Relaxed structures: AlAs0.625P0.375/GaP on GaP(001)

Each layer is strained to the substrate's lattice, and an alloy is one quasirandom cell.

A superlattice of the two layers (Al24As17Ga24P31), relaxed in r2SCAN:
96
Lattice="7.6863 0 0 0 7.6863 0 0 0 33.5108" pbc="T T T"
Al 3.843 0 0.694
Al 3.843 3.842 0.679
Al 0 3.854 0.695
Al 0 7.675 0.709
As 1.928 3.852 2.146
As 5.758 3.852 2.146
As 1.928 7.676 2.169
As 5.758 7.676 2.169
Al 1.922 1.932 3.603
Al 5.764 1.932 3.603
Al 1.961 5.753 3.637
Al 5.726 5.753 3.637
As 0 1.945 5.066
As 3.843 1.942 5.065
As 0 5.743 5.062
P 3.843 5.742 5.05
Al 3.843 7.637 6.435
Al 3.843 3.892 6.515
Al 0 7.685 6.486
Al 0 3.847 6.566
P 1.938 3.86 7.916
P 5.749 3.86 7.916
As 1.938 7.672 7.918
As 5.748 7.672 7.918
Al 1.968 1.966 9.309
Al 5.718 1.966 9.309
Al 1.924 5.723 9.354
Al 5.762 5.723 9.354
As 0 1.936 10.727
P 3.843 1.938 10.725
P 0 5.749 10.722
P 3.843 5.75 10.724
Al 3.843 3.845 12.108
Al 0 7.636 12.125
Al 3.843 7.685 12.077
Al 0 3.892 12.155
As 1.938 3.862 13.592
As 5.748 3.862 13.592
As 1.938 7.667 13.569
As 5.748 7.667 13.569
Al 1.922 1.916 15.014
Al 5.764 1.916 15.014
Al 1.978 5.77 15.074
Al 5.708 5.77 15.074
As 0 1.918 16.473
As 3.843 1.918 16.471
As 0 5.769 16.469
P 3.843 5.768 16.499
Ga 0 3.847 17.927
Ga 3.843 3.876 17.898
Ga 0 7.683 17.933
Ga 3.843 7.654 17.904
P 1.929 3.849 19.269
P 5.758 3.849 19.269
P 1.929 7.68 19.273
P 5.757 7.68 19.273
Ga 1.93 1.922 20.622
Ga 5.756 1.922 20.622
Ga 1.923 5.764 20.634
Ga 5.764 5.764 20.634
P 0 1.922 21.973
P 3.843 1.922 21.989
P 0 5.764 21.988
P 3.843 5.764 21.991
Ga 0 0.003 23.338
Ga 3.843 0 23.344
Ga 0 3.84 23.339
Ga 3.843 3.842 23.344
P 1.92 0.001 24.698
P 5.766 0.001 24.698
P 1.92 3.842 24.698
P 5.766 3.842 24.698
Ga 1.921 1.922 26.055
Ga 5.765 1.922 26.055
Ga 1.921 5.764 26.054
Ga 5.765 5.764 26.054
P 0 1.922 27.411
P 3.843 1.922 27.41
P 0 5.764 27.41
P 3.843 5.764 27.412
Ga 0 0 28.764
Ga 3.843 0.001 28.767
Ga 0 3.843 28.767
Ga 3.843 3.842 28.769
P 1.92 0.001 30.121
P 5.766 0.001 30.121
P 1.92 3.841 30.125
P 5.766 3.841 30.124
Ga 1.915 1.919 31.482
Ga 5.772 1.919 31.482
Ga 1.922 5.766 31.474
Ga 5.764 5.766 31.474
P 3.843 1.918 32.838
P 0 5.768 32.839
P 3.843 5.768 32.838
P 0 1.918 32.858
